Relaxed point defects in Zn2SiO4 (I-42d)

Each is one defect in a periodic cell, named by the atoms that it adds and removes. Nearby atoms may have rearranged, and its site needn't be the most stable one. Unless it was free, the lattice is the bulk crystal's, which may come from another functional.

O in place of one Si atom (O33Si7Zn16, charge -1, atomic moments summing to 0.9 μB), loosely relaxed in r2SCAN:
56
Lattice="0 7.013 -6.4411 7.013 0 -6.4411 -7.013 0 -6.4411" pbc="T T T"
O -0.268 5.613 -16.952
O -0.901 6.787 -16.475
O 1.807 6.746 -15.255
O -1.248 6.609 -15.092
Si 0.006 3.485 -14.44
O 3.454 4.829 -13.764
O -3.647 4.864 -13.737
O -0.087 2.078 -13.605
Zn 1.736 5.94 -13.574
O 0.115 4.782 -13.454
O 4.807 6.941 -12.309
O -2.125 6.962 -12.328
Zn 5.792 5.259 -12.247
Zn 1.074 1.71 -12.066
O 2.191 3.354 -11.999
O -2.163 3.529 -12.034
Zn -1.189 5.238 -12.05
Zn 1.75 4.604 -10.556
O 0.086 5.654 -10.585
Zn -1.643 2.426 -10.502
O -3.404 5.602 -10.543
O 3.613 1.349 -10.425
O 0.145 1.704 -10.396
O 3.458 5.619 -10.408
O -3.27 1.315 -10.306
Zn -5.302 5.184 -9.998
Zn 2.099 1.584 -9
Zn -4.618 1.842 -8.969
O -5.683 3.488 -8.969
O 1.41 3.477 -8.984
O -1.363 3.648 -8.955
O 5.635 3.517 -8.889
Zn -2.455 5.321 -8.858
Zn 4.483 5.08 -8.842
O -1.332 6.934 -8.754
Si 0.028 3.528 -8.106
Zn -1.684 1.124 -7.386
Zn 5.121 1.21 -7.36
O -3.393 2.109 -7.43
O 3.426 2.165 -7.367
Zn 1.745 5.94 -7.273
O -0.023 2.133 -7.231
O 0.112 4.863 -7.156
Si -3.478 3.44 -6.479
Si 3.404 3.487 -6.387
O -4.88 0.06 -5.732
O 2.117 0.125 -5.621
Zn 1.122 1.85 -5.62
O -2.109 3.519 -5.579
O 2.117 3.484 -5.395
Si -3.454 0.01 -4.914
Si 3.541 0.006 -4.829
O -0.099 1.356 -4.156
Zn -1.755 2.384 -4.016
Si 0.015 0.007 -3.241
O 1.395 0.119 -2.361

O in place of one Si atom (O33Si7Zn16, charge -3, atomic moments summing to 0.9 μB), loosely relaxed in r2SCAN:
56
Lattice="0 7.013 -6.4411 7.013 0 -6.4411 -7.013 0 -6.4411" pbc="T T T"
O -0.579 5.9 -16.819
Zn -2.288 5.454 -15.349
O 1.847 6.666 -15.302
Si 0.028 3.536 -14.442
O -3.564 4.896 -13.92
O 3.504 4.89 -13.711
O -0.072 2.114 -13.643
Zn 1.72 5.967 -13.597
O 0.092 4.863 -13.492
Si 3.477 3.524 -12.819
Zn 5.661 5.332 -12.309
O -2.133 3.465 -12.194
O -2.031 6.935 -12.156
Zn 1.09 1.713 -12.109
O 2.106 3.472 -11.958
Zn -1.2 5.113 -11.974
Si -3.42 7.01 -11.309
O -6.815 4.909 -10.942
O -3.525 1.485 -10.478
O 0.277 1.605 -10.454
O -3.319 5.579 -10.508
O 0.057 5.693 -10.532
O 3.363 5.708 -10.451
O 3.597 1.362 -10.423
Zn 1.723 4.626 -10.429
Zn -1.541 1.719 -10.034
Zn -5.124 5.056 -9.981
Zn 1.909 1.532 -9.17
O -5.595 3.454 -8.868
O -1.395 3.539 -8.949
O 1.369 3.51 -8.888
O 5.686 3.674 -8.917
Zn -4.524 1.752 -8.83
Zn -2.361 5.261 -8.841
O -1.943 0.272 -8.737
O -1.369 6.979 -8.725
Si -0.025 3.55 -8.063
O 3.436 2.169 -7.539
Zn 5.128 1.287 -7.304
O -3.464 2.17 -7.257
O -0.013 4.973 -7.243
Zn 1.779 5.84 -7.248
Zn -1.698 1.165 -7.137
O -0.067 2.234 -7.087
Si 3.483 3.506 -6.582
O -4.798 0.029 -5.757
O 4.749 0.035 -5.82
O 2.016 0.185 -5.701
O 2.162 3.575 -5.635
Zn 1.141 1.978 -5.525
O -2.187 3.597 -5.46
Si 3.412 0.086 -4.865
O -0.101 1.423 -4.076
Zn -1.799 2.446 -3.917
Si -0.007 0.047 -3.19
O 1.361 0.117 -2.293

O in place of one Si atom (O33Si7Zn16, charge +1, atomic moments summing to 2.6 μB), loosely relaxed in r2SCAN:
56
Lattice="0 7.013 -6.4411 7.013 0 -6.4411 -7.013 0 -6.4411" pbc="T T T"
O -0.07 5.181 -17.01
Zn -2.318 5.207 -15.358
O -1.133 6.825 -14.788
Si 0.042 3.453 -14.529
O -3.596 4.863 -13.893
O 3.431 4.89 -13.789
O -0.103 2.091 -13.648
O 0.096 4.784 -13.578
Zn 1.733 5.765 -13.44
Zn 1.135 1.802 -12.177
Zn 5.877 5.211 -12.18
O -2.25 6.893 -12.158
O 4.975 6.946 -12.183
Zn -1.133 5.268 -12.114
O 2.154 3.475 -12.009
O -2.173 3.628 -12.04
Si -3.62 6.999 -11.264
O 0.118 5.665 -10.664
O 0.066 1.832 -10.569
Zn -1.746 2.514 -10.499
Zn -5.269 4.506 -10.499
Zn 1.798 4.662 -10.48
O 3.506 1.358 -10.374
O 3.51 5.657 -10.374
O -3.264 1.33 -10.303
O -3.746 5.685 -10.304
O -0.002 0.001 -9.109
O -5.593 3.353 -8.954
O 1.297 3.444 -9.034
O 5.715 3.571 -9.029
O -1.42 3.662 -8.951
Zn -4.559 1.706 -8.89
Zn 2.317 1.808 -8.92
Zn -2.453 5.308 -8.889
O -1.368 6.929 -8.842
O 1.141 0.18 -8.36
Si -0.039 3.561 -8.089
O 3.593 2.15 -7.451
Zn 5.24 1.079 -7.316
O -3.432 2.125 -7.348
Zn 1.773 5.939 -7.316
O 0.107 4.922 -7.206
O -0.09 2.227 -7.142
Zn -1.731 1.253 -7.001
Si -3.507 3.507 -6.477
Si 3.505 3.507 -6.529
O -4.976 0.068 -5.739
O 2.248 0.123 -5.712
Zn 1.133 1.749 -5.669
O 2.173 3.387 -5.595
O -2.151 3.535 -5.571
Si 3.621 0.016 -4.823
O -0.119 1.348 -4.223
Zn -1.797 2.355 -4.037
Si 0 0 -3.299
O 1.37 0.085 -2.403

Zn in place of one O atom (O31Si8Zn17, charge +4), loosely relaxed in r2SCAN:
56
Lattice="0 7.013 -6.4411 7.013 0 -6.4411 -7.013 0 -6.4411" pbc="T T T"
O 0.15 5.717 -17.118
Zn -2.312 5.157 -15.366
O -1.357 6.784 -15.211
Si 0.133 3.453 -14.462
Zn 1.927 5.94 -14.13
O 3.426 4.8 -13.864
O -0.046 2.073 -13.611
O 0.372 4.71 -13.35
Zn -5.364 5.922 -13.303
O 2.154 6.956 -12.322
O 4.889 6.9 -12.246
Zn 0.819 1.531 -12.055
Zn -1.21 5.215 -12.068
Zn 5.918 5.258 -12.08
O -2.144 6.874 -12.129
O -2.226 3.598 -11.993
Zn 1.542 5.107 -11.748
Si 3.527 6.951 -11.38
O 3.335 5.482 -10.569
O 0.067 5.579 -10.557
O -0.281 1.42 -10.525
Zn -1.941 2.393 -10.481
Zn -5.272 4.555 -10.493
O -3.503 1.241 -10.412
O 3.687 1.467 -10.365
O -3.674 5.724 -10.347
Si -0.049 0.011 -9.714
Si 0.011 6.978 -9.66
Zn 2.026 5.015 -9.186
O 1.159 3.34 -9.062
Zn -2.411 5.413 -8.961
O 1.329 0.2 -8.874
Zn -4.651 1.633 -8.865
Zn 2.415 1.818 -8.943
O -5.547 3.391 -8.949
O 5.803 3.611 -8.942
O -1.322 6.934 -8.745
O 1.401 6.892 -8.738
O -1.635 3.534 -8.526
Si -0.026 3.403 -7.943
O 3.3 4.825 -7.5
O -3.4 1.981 -7.399
O 3.563 2.135 -7.399
Zn 5.218 1.137 -7.305
Zn -1.712 0.882 -7.238
O -0.092 2.01 -7.126
Si -2.785 3.431 -7.135
O 0.134 4.806 -7.132
Si 3.447 3.484 -6.499
O -4.833 0.245 -5.691
Zn 1.144 1.68 -5.653
O -2.009 3.536 -5.719
O 2.1 3.406 -5.588
Si -3.484 0.092 -4.781
O 0.026 1.331 -4.092
Zn -1.628 2.43 -4.099

Zn in place of one O atom (O31Si8Zn17, charge -2), loosely relaxed in r2SCAN:
56
Lattice="0 7.013 -6.4411 7.013 0 -6.4411 -7.013 0 -6.4411" pbc="T T T"
O 0.126 5.574 -16.98
Si 0.033 6.901 -16.03
Zn -2.441 5.21 -15.277
O -1.338 6.82 -15.157
Si -0.151 3.391 -14.677
O -0.108 4.767 -13.818
O -0.213 2.089 -13.719
O -3.597 4.892 -13.743
Zn 2.04 5.918 -13.604
Si -3.512 3.526 -12.855
Zn 1.446 3.957 -12.417
O -2.112 6.876 -12.225
Zn -0.917 5.19 -12.075
Zn 5.898 5.251 -12.046
O 4.854 6.891 -12.013
Zn 1.198 1.786 -11.912
O -2.156 3.582 -11.942
Si -3.501 6.962 -11.368
O -0.092 1.209 -10.515
Zn -1.665 2.346 -10.488
O -3.568 5.621 -10.456
O 3.539 1.301 -10.438
Zn -5.199 4.598 -10.409
O -3.371 1.388 -10.257
Zn 1.476 4.672 -10.328
O -0.263 5.763 -10.28
O 3.27 5.716 -10.198
O 5.518 3.537 -9.154
Zn -2.076 5.295 -9.196
O -5.759 3.306 -9.087
O -1.202 3.509 -9.017
Zn 2.424 1.717 -8.878
Zn -4.609 1.757 -8.774
O 1.465 3.43 -8.77
O 1.397 0.028 -8.682
Si 0.038 3.473 -7.986
O -3.163 5.014 -7.676
O -3.21 2.212 -7.548
Zn -1.706 1.052 -7.271
O 3.573 2.187 -7.343
Zn 1.722 5.892 -7.294
Zn 5.162 1.1 -7.05
O -0.093 2.143 -7.057
O 0.063 4.869 -7.121
Si -3.463 3.664 -6.777
O -4.863 0.046 -5.815
O 2.228 0.264 -5.698
Zn 1.104 1.798 -5.559
O -2.259 3.679 -5.614
O 2.143 3.443 -5.515
Si 3.479 0.022 -4.69
Zn -1.894 2.398 -4.225
O -0.176 1.435 -4.14
Si -0.142 0.192 -3.092
O 1.277 0.165 -2.281
O -1.503 0.153 -2.225

Zn in place of one O atom (O31Si8Zn17, charge +3, atomic moments summing to 0.6 μB), loosely relaxed in r2SCAN:
56
Lattice="0 7.013 -6.4411 7.013 0 -6.4411 -7.013 0 -6.4411" pbc="T T T"
O 0.15 5.696 -17.084
Zn -2.264 5.196 -15.309
O -1.32 6.849 -15.234
Si 0.085 3.444 -14.502
O 3.397 4.8 -13.96
Zn 1.847 5.957 -13.996
O -0.023 2.102 -13.578
O 0.242 4.776 -13.48
Zn -5.393 6.035 -13.347
O 4.836 6.865 -12.261
O 2.094 6.812 -12.203
O -2.187 6.896 -12.179
Zn -1.225 5.247 -12.096
Zn 1.072 1.956 -11.969
O -2.237 3.618 -11.971
Zn 5.916 5.27 -12.048
Zn 1.447 4.639 -11.735
Si 3.504 6.879 -11.339
O -0.214 1.423 -10.585
Zn -1.897 2.324 -10.55
O 0.042 5.547 -10.576
Zn -5.273 4.546 -10.506
O -3.512 1.237 -10.447
O 3.689 1.455 -10.362
O 3.48 5.488 -10.435
O -3.685 5.722 -10.412
Si 0.002 0.037 -9.74
Si 0.001 6.945 -9.69
Zn 2.06 4.996 -9.235
O 1.185 3.339 -8.98
O -5.593 3.361 -8.986
O 5.751 3.573 -8.976
Zn -2.443 5.442 -8.999
O 1.369 0.192 -8.864
Zn -4.66 1.639 -8.904
Zn 2.448 1.814 -8.913
O 1.404 6.884 -8.785
O -1.306 6.921 -8.731
O -1.606 3.553 -8.507
Si -0.016 3.424 -7.883
O 3.29 4.836 -7.465
O -3.404 1.997 -7.441
O 3.595 2.126 -7.372
Zn -1.701 0.921 -7.261
Zn 5.283 1.126 -7.249
Si -2.8 3.457 -7.171
O -0.081 2.026 -7.071
O 0.151 4.829 -7.08
Si 3.441 3.485 -6.483
O -4.891 0.322 -5.675
O -2.044 3.558 -5.744
Zn 1.185 1.61 -5.633
O 2.095 3.359 -5.577
Si -3.521 0.107 -4.817
O -0.011 1.301 -4.118
Zn -1.646 2.434 -4.139

Zn in place of one O atom (O31Si8Zn17, charge -1, atomic moments summing to 0.7 μB), loosely relaxed in r2SCAN:
56
Lattice="0 7.013 -6.4411 7.013 0 -6.4411 -7.013 0 -6.4411" pbc="T T T"
O 0.122 5.578 -16.987
Si -0.001 6.9 -16.038
Zn -2.494 5.21 -15.29
O -1.334 6.766 -15.115
Si -0.081 3.435 -14.587
Zn 2.072 5.911 -13.757
O 0.078 4.791 -13.662
O -3.615 4.891 -13.729
O -0.161 2.121 -13.625
Si -3.524 3.514 -12.854
Zn 1.546 3.917 -12.362
O -2.148 6.911 -12.222
Zn -1.044 5.241 -12.098
Zn 5.908 5.267 -12.053
O 4.815 6.868 -12.074
Zn 1.043 1.769 -11.89
O -2.167 3.599 -11.936
Si 3.441 6.975 -11.192
O -0.204 1.205 -10.512
O 3.572 1.368 -10.43
Zn -1.763 2.361 -10.448
Zn -5.208 4.595 -10.442
O -3.596 5.675 -10.448
O -0.207 5.766 -10.385
O -3.442 1.345 -10.331
Zn 1.468 4.578 -10.264
O 3.264 5.66 -10.245
Zn -2.081 5.313 -9.218
O -5.72 3.354 -9.032
O -1.202 3.544 -9.015
O 5.577 3.578 -9.039
Zn 2.449 1.728 -8.876
Zn -4.615 1.753 -8.811
O 1.381 0.06 -8.727
O 1.468 3.404 -8.712
Si 0.027 3.473 -7.961
O -3.193 5.016 -7.7
O -3.214 2.216 -7.582
Zn -1.718 1.05 -7.28
O 3.587 2.162 -7.323
Zn 1.717 5.918 -7.259
Zn 5.198 1.094 -7.086
O -0.118 2.132 -7.055
O 0.066 4.88 -7.119
Si -3.403 3.657 -6.786
O -4.889 0.125 -5.8
O 2.151 0.118 -5.745
Zn 1.123 1.746 -5.609
O -2.191 3.654 -5.642
O 2.137 3.409 -5.508
Si -3.526 0.015 -4.91
Zn -1.827 2.453 -4.164
O -0.128 1.456 -4.138
Si -0.096 0.173 -3.142
O -1.446 0.131 -2.255
O 1.298 0.145 -2.294

Zn in place of one Si atom (O32Si7Zn17, charge -2), loosely relaxed in r2SCAN:
56
Lattice="0 7.013 -6.4411 7.013 0 -6.4411 -7.013 0 -6.4411" pbc="T T T"
O 0.035 5.355 -17.074
Zn -2.375 5.265 -15.295
O -1.656 6.973 -15.122
Si 0.014 3.493 -14.511
O -3.626 4.851 -13.795
O 3.443 4.861 -13.781
Zn 1.769 5.908 -13.669
O -0.073 2.108 -13.643
O 0.112 4.826 -13.567
O 4.827 6.901 -12.2
Zn 1.107 1.772 -12.094
Zn 5.91 5.243 -12.094
Zn -1.106 5.261 -12.101
O -2.11 6.937 -12.123
O 2.153 3.446 -11.982
O -2.16 3.627 -11.969
Si 3.495 7.001 -11.254
O -0.04 1.656 -10.641
O 0.082 5.654 -10.569
Zn -1.747 2.379 -10.467
Zn -5.266 4.639 -10.468
Zn 1.734 4.591 -10.465
O -3.445 1.381 -10.401
O 3.621 1.385 -10.376
O -3.567 5.635 -10.399
O 3.394 5.629 -10.374
Zn 0 0.002 -9.66
O -5.628 3.392 -8.951
Zn -4.588 1.734 -8.857
Zn 2.379 1.749 -8.854
O 1.38 3.447 -8.922
O -1.385 3.623 -8.948
O 5.632 3.564 -8.92
Zn -2.424 5.283 -8.855
O -1.359 6.933 -8.755
O 1.654 0.044 -8.679
Si -0.012 3.521 -8.068
O 3.626 2.16 -7.351
O -3.445 2.152 -7.339
Zn -1.769 1.107 -7.227
Zn 5.263 1.109 -7.222
O 0.076 4.906 -7.201
Zn 1.754 5.906 -7.226
O -0.112 2.189 -7.123
Si -3.507 3.507 -6.441
Si 3.506 3.507 -6.44
O -4.828 0.11 -5.757
O 2.109 0.075 -5.68
Zn 1.109 1.753 -5.66
O 2.16 3.389 -5.528
O -2.152 3.57 -5.543
Si -3.494 0.013 -4.814
O -0.082 1.359 -4.129
Zn -1.732 2.425 -4.027
Si 0 0.001 -3.221
O 1.36 0.082 -2.315

Zn in place of one Si atom (O32Si7Zn17, charge -1, atomic moments summing to 0.9 μB), loosely relaxed in r2SCAN:
56
Lattice="0 7.013 -6.4411 7.013 0 -6.4411 -7.013 0 -6.4411" pbc="T T T"
O 0.093 5.41 -17.113
Zn -2.405 5.272 -15.278
O -1.618 6.976 -15.117
Si 0.014 3.513 -14.511
O -3.641 4.85 -13.801
O 3.447 4.864 -13.775
Zn 1.78 5.896 -13.652
O -0.088 2.139 -13.631
O 0.108 4.857 -13.581
Si 3.508 3.508 -12.875
O 4.858 6.904 -12.178
Zn 1.109 1.783 -12.111
Zn 5.907 5.233 -12.11
Zn -1.101 5.273 -12.094
O -2.136 6.93 -12.138
O 2.151 3.442 -11.973
O -2.16 3.639 -11.976
Si 3.51 7.004 -11.253
O -0.094 1.604 -10.677
O 0.089 5.656 -10.569
Zn -1.777 2.418 -10.471
Zn -5.235 4.597 -10.472
Zn 1.74 4.603 -10.459
O -3.432 1.373 -10.38
O 3.613 1.377 -10.362
O -3.581 5.641 -10.38
O 3.402 5.637 -10.362
Zn -0.001 0.002 -9.661
O -5.629 3.401 -8.953
O 1.355 3.401 -8.963
O -1.385 3.614 -8.951
O 5.656 3.611 -8.961
Zn -4.598 1.737 -8.853
Zn -2.415 5.279 -8.853
Zn 2.406 1.741 -8.837
O 1.615 0.039 -8.676
O -1.356 6.926 -8.748
Si -0.014 3.5 -8.069
O 3.64 2.16 -7.359
O -3.448 2.152 -7.334
Zn -1.781 1.119 -7.211
Zn 5.271 1.099 -7.224
O 0.09 4.875 -7.19
Zn 1.743 5.915 -7.224
O -0.108 2.157 -7.139
Si 3.507 3.506 -6.445
O -4.856 0.111 -5.737
O 2.138 0.083 -5.695
Zn 1.102 1.74 -5.653
O 2.16 3.374 -5.536
O -2.148 3.574 -5.532
Si -3.508 0.01 -4.813
O -0.088 1.357 -4.128
Zn -1.738 2.412 -4.02
Si 0.001 0 -3.218
O 1.358 0.088 -2.308

Si in place of one O atom (O31Si9Zn16, charge +2), loosely relaxed in r2SCAN:
56
Lattice="0 7.013 -6.4411 7.013 0 -6.4411 -7.013 0 -6.4411" pbc="T T T"
O 0.14 5.656 -17.024
Si -0.016 6.944 -16.021
Zn -2.465 5.191 -15.339
O -1.295 6.723 -15.059
Si 0.12 3.531 -14.594
O 3.584 4.984 -13.937
O -3.538 4.88 -13.775
Zn 2.022 6.115 -13.788
O 0.422 4.793 -13.466
O 0.354 2.407 -13.321
Si -3.476 3.508 -12.906
Si 1.298 3.622 -12.408
O -4.818 7.007 -12.33
O -2.12 6.983 -12.178
Zn 0.592 0.884 -12.139
O 4.864 6.861 -12.079
O -2.073 3.569 -12.041
Zn 5.881 5.172 -12.019
Zn -1.18 5.304 -12.004
Si 3.472 6.983 -11.19
O -0.204 1.284 -10.492
O 3.479 1.45 -10.494
Zn -5.178 4.643 -10.547
O -0.055 5.813 -10.498
Zn -1.789 2.449 -10.438
Zn 1.515 4.63 -10.361
O -3.566 5.723 -10.403
O -3.374 1.328 -10.318
O 3.261 5.633 -10.29
O -5.586 3.42 -9.068
Zn 2.342 1.855 -8.969
O -1.292 3.641 -9.001
Zn -2.257 5.314 -9.024
Zn -4.562 1.732 -8.853
O 5.71 3.563 -8.871
O 1.377 0.155 -8.769
O 1.397 3.523 -8.789
Si -0.023 3.539 -7.982
O -3.257 2.183 -7.512
O 3.552 2.184 -7.428
Zn 1.781 5.786 -7.407
Zn -1.702 1.066 -7.271
Zn 4.871 0.893 -7.224
O -0.121 2.18 -7.095
O 0.039 4.919 -7.098
Si -3.474 3.556 -6.672
O 2.172 0.139 -5.728
Zn 1.101 1.793 -5.617
O 2.203 3.405 -5.541
O -2.312 3.645 -5.507
Si -3.515 0.047 -4.9
O -0.108 1.508 -4.097
Zn -1.826 2.422 -4.068
Si -0.055 0.164 -3.183
O -1.418 0.085 -2.285
O 1.268 0.199 -2.226

Si in place of one O atom (O31Si9Zn16, charge +4), loosely relaxed in r2SCAN:
56
Lattice="0 7.013 -6.4411 7.013 0 -6.4411 -7.013 0 -6.4411" pbc="T T T"
O 0.273 5.737 -17.024
Si 0.047 6.961 -15.972
O -1.3 6.715 -15.106
Si 0.019 3.464 -14.838
O 3.36 4.836 -14
O 0.106 4.663 -13.61
O -3.323 4.942 -13.618
Zn 1.771 5.921 -13.634
O -0.126 2.298 -13.52
Si -3.324 3.51 -12.853
Si -0.025 3.574 -12.315
Zn 0.63 1.034 -12.068
O 4.906 6.832 -12.139
O -1.779 3.579 -11.929
Zn 6.02 5.235 -11.95
Zn -1.618 5.587 -11.659
Si 3.509 6.902 -11.255
Zn 1.564 4.506 -10.587
Zn -5.131 4.655 -10.542
O -0.061 5.72 -10.546
O -3.501 5.82 -10.55
O -0.188 1.347 -10.394
O 3.378 1.599 -10.403
O 3.285 5.494 -10.425
O -3.353 1.226 -10.319
Zn -1.835 2.335 -10.116
O 5.668 3.599 -9.195
O -5.576 3.368 -9.099
Zn 4.522 5.174 -8.957
Zn -4.6 1.667 -8.888
O 1.295 3.512 -8.933
Zn -2.536 5.643 -8.893
Zn 2.342 1.848 -8.779
O 1.414 0.103 -8.666
O -1.527 3.681 -8.509
Si 0.08 3.564 -7.863
O -3.3 2.071 -7.516
O 3.728 2.243 -7.399
Zn 1.934 5.82 -7.384
Zn -1.598 0.998 -7.301
Zn 5.113 0.987 -7.203
Si -2.769 3.54 -7.195
O 0.016 2.134 -7.091
O 0.269 4.894 -6.968
O -4.833 0.139 -5.94
O 2.189 0.091 -5.751
O -2.04 3.627 -5.769
O -2.152 0.323 -5.63
Zn 1.21 1.784 -5.56
O 2.443 3.355 -5.409
Si -3.611 0.286 -4.899
Zn -1.805 2.361 -4.262
O -0.04 1.449 -4.092
Si 0.018 0.081 -3.214
O -1.336 0.055 -2.285
O 1.356 0.073 -2.296

Si in place of one O atom (O31Si9Zn16, charge -2), loosely relaxed in r2SCAN:
56
Lattice="0 7.013 -6.4411 7.013 0 -6.4411 -7.013 0 -6.4411" pbc="T T T"
O 0.133 5.637 -16.941
Si 0.063 6.991 -16.026
Zn -2.253 5.252 -15.139
Si -0.237 3.403 -14.634
O -0.529 4.873 -13.952
O -0.351 2.036 -13.753
O -3.576 4.859 -13.715
Zn 1.836 5.742 -13.564
Si -3.497 3.508 -12.807
Zn 1.002 1.681 -12.226
Si 1.676 3.803 -12.189
O -2.122 6.872 -12.186
Zn -0.876 5.155 -12.068
Zn 5.955 5.287 -12.009
O 4.893 6.924 -12.021
O -2.15 3.583 -11.882
Si -3.527 6.966 -11.354
O 0.023 1.286 -10.55
Zn -1.634 2.322 -10.455
O 3.529 1.298 -10.422
Zn -5.252 4.57 -10.387
O -3.622 5.622 -10.438
O -0.015 5.686 -10.399
O -3.411 1.48 -10.322
Zn 1.851 4.675 -10.192
O 3.445 5.84 -10.054
O 5.486 3.456 -9.209
Zn -2.184 5.223 -9.152
O -5.803 3.352 -8.988
O -1.194 3.542 -8.998
Zn 2.416 1.719 -8.868
O -1.351 0.034 -8.795
Zn -4.607 1.808 -8.78
O -1.448 7.004 -8.779
O 1.487 3.431 -8.714
O 1.387 0.023 -8.612
Si 0.052 3.497 -7.959
O -3.237 4.993 -7.582
O -3.217 2.214 -7.51
O 3.54 2.15 -7.285
Zn 1.782 5.869 -7.329
Zn 5.066 0.972 -7.208
Zn -1.688 1.073 -7.205
O -0.054 2.14 -7.063
O 0.092 4.902 -7.114
Si -3.34 3.635 -6.657
O -4.865 0.058 -5.844
O 2.238 0.125 -5.664
O -2.009 3.612 -5.672
Zn 1.178 1.732 -5.604
O 2.14 3.428 -5.483
Si 3.53 0.052 -4.673
O -0.114 1.363 -4.185
Zn -1.844 2.32 -4.242
Si -0.058 0.091 -3.176
O 1.304 0.179 -2.267

Si in place of one O atom (O31Si9Zn16, charge +3, atomic moments summing to 0.6 μB), relaxed in r2SCAN:
56
Lattice="0 7.013 -6.4411 7.013 0 -6.4411 -7.013 0 -6.4411" pbc="T T T"
O 0.13 5.679 -16.996
Si -0.012 6.973 -15.988
Zn -2.415 5.205 -15.313
O -1.283 6.747 -15.017
Si 0.117 3.501 -14.62
O 3.5 4.959 -13.872
O -3.548 4.861 -13.803
Zn 1.962 6.142 -13.725
O 0.425 4.728 -13.43
O 0.385 2.385 -13.319
Si 1.224 3.577 -12.389
O -2.16 7.004 -12.172
Zn 0.486 0.794 -12.139
O -2.065 3.558 -12.067
O 4.931 6.918 -12.137
Zn 5.921 5.195 -12.01
Zn -1.276 5.319 -11.995
Zn -5.197 4.644 -10.552
O 0.011 5.772 -10.601
O -0.183 1.316 -10.463
O 3.46 1.478 -10.5
Zn -1.768 2.479 -10.445
O 3.398 5.634 -10.354
O -3.595 5.74 -10.399
O -3.313 1.328 -10.284
Zn 1.663 4.801 -10.272
O -5.575 3.405 -9.065
Zn 2.316 1.861 -8.979
O -1.366 3.652 -8.957
Zn -2.347 5.304 -8.998
Zn -4.559 1.71 -8.869
O 1.34 3.523 -8.897
O 5.701 3.536 -8.863
O 1.384 0.153 -8.741
Si -0.038 3.555 -8.008
O -3.359 2.17 -7.403
O 3.53 2.175 -7.446
Zn 1.793 5.797 -7.383
Zn 4.849 0.88 -7.334
Zn -1.716 1.099 -7.25
O -0.114 2.193 -7.122
O 0.054 4.922 -7.108
Si -3.413 3.564 -6.604
Si 3.533 3.495 -6.479
O -4.865 0.002 -5.878
O 2.214 0.165 -5.696
Zn 1.101 1.806 -5.634
O 2.212 3.407 -5.537
O -2.256 3.65 -5.48
Si -3.559 0.07 -4.895
Si 3.553 0.011 -4.772
O -0.101 1.479 -4.121
Zn -1.815 2.385 -4.047
Si -0.032 0.114 -3.244
O -1.393 0.014 -2.341
O 1.308 0.13 -2.305

Si in place of one O atom (O31Si9Zn16, charge -1, atomic moments summing to 0.5 μB), loosely relaxed in r2SCAN:
56
Lattice="0 7.013 -6.4411 7.013 0 -6.4411 -7.013 0 -6.4411" pbc="T T T"
O 0.142 5.595 -16.942
Si 0.045 6.93 -16.004
Zn -2.367 5.244 -15.216
O -1.3 6.853 -15.097
Si -0.083 3.414 -14.564
O 3.63 4.934 -14.034
O -0.276 2.018 -13.75
O -0.009 4.81 -13.689
O -3.57 4.878 -13.729
Zn 1.843 5.762 -13.586
Si -3.517 3.505 -12.848
Zn 0.908 1.565 -12.162
O -2.142 6.905 -12.197
Zn -1.055 5.223 -12.083
O 4.852 6.899 -12.122
O -2.144 3.57 -11.954
Si 1.802 3.552 -11.983
Zn 5.964 5.305 -12.016
Si -3.528 6.995 -11.335
O -0.129 1.219 -10.514
Zn -1.683 2.379 -10.451
O -0.074 5.756 -10.485
O 3.567 1.333 -10.41
O -3.405 1.446 -10.378
Zn -5.212 4.567 -10.398
O -3.592 5.636 -10.437
Zn 1.697 4.847 -10.208
O 3.425 5.816 -10.154
O 5.597 3.586 -9.064
Zn -2.229 5.268 -9.088
O -5.695 3.333 -8.971
O -1.225 3.594 -9.004
Zn 2.367 1.761 -8.913
Zn -4.575 1.735 -8.819
O 1.463 3.494 -8.762
O 1.405 0.039 -8.661
Si 0.04 3.526 -7.983
O -3.185 2.185 -7.559
O 3.522 2.163 -7.339
Zn 1.764 5.869 -7.306
Zn 5.075 1.041 -7.234
Zn -1.656 1.073 -7.213
O -0.043 2.15 -7.113
O 0.074 4.918 -7.122
Si -3.327 3.571 -6.673
O -4.88 0.026 -5.807
O 2.173 0.097 -5.696
O -2.006 3.618 -5.675
Zn 1.14 1.747 -5.613
O 2.139 3.426 -5.504
Si 3.513 0.04 -4.757
O -0.129 1.441 -4.147
Zn -1.838 2.435 -4.135
Si -0.083 0.125 -3.192
O -1.447 0.005 -2.324
O 1.313 0.124 -2.321

Si in place of one Zn atom (O32Si9Zn15, charge +2), loosely relaxed in r2SCAN:
56
Lattice="0 7.013 -6.4411 7.013 0 -6.4411 -7.013 0 -6.4411" pbc="T T T"
O 0.179 5.671 -17.102
O -1.301 6.983 -15.351
Zn -2.348 5.259 -15.303
Si 0.095 3.505 -14.411
O 3.342 4.796 -13.766
O -3.589 4.894 -13.795
Zn 1.77 5.984 -13.707
O 0.18 4.85 -13.508
O 0.117 2.109 -13.364
Si -3.464 3.526 -12.883
O -2.222 6.923 -12.257
O 4.92 6.89 -12.174
Si 1.125 1.757 -12.083
Zn 5.913 5.204 -12.099
Zn -1.099 5.315 -12.07
O 2.077 3.121 -11.959
O -2.091 3.629 -11.992
Si 3.546 6.994 -11.285
O 0.118 1.393 -10.804
O 0.119 5.663 -10.584
Zn -1.767 2.463 -10.47
Zn -5.244 4.537 -10.465
O -3.337 1.338 -10.377
Zn 1.763 4.637 -10.416
O 3.425 5.628 -10.369
O -3.67 5.724 -10.404
O 3.637 1.403 -10.342
Si 0.09 -0.001 -9.754
O 1.347 3.39 -8.993
O -1.355 3.617 -8.976
Zn -4.546 1.714 -8.914
O -5.624 3.354 -8.934
Zn -2.462 5.261 -8.863
O 1.389 0.154 -8.796
Zn 2.467 1.795 -8.813
O 5.718 3.539 -8.816
O -1.355 6.905 -8.751
Si 0.004 3.505 -8.057
O -3.378 2.105 -7.384
O 3.677 2.171 -7.351
Zn 5.244 1.042 -7.254
Zn -1.703 1.076 -7.308
Zn 1.762 5.881 -7.315
O -0.093 2.155 -7.14
O 0.118 4.857 -7.143
Si -3.503 3.427 -6.458
O 2.197 0.115 -5.757
O -4.937 0.39 -5.764
Zn 1.119 1.755 -5.641
O 2.198 3.393 -5.532
O -2.222 3.597 -5.472
Si -3.501 0.081 -4.828
O -0.095 1.351 -4.147
Zn -1.704 2.433 -3.975
Si 0.004 0.002 -3.229
O 1.346 0.119 -2.292
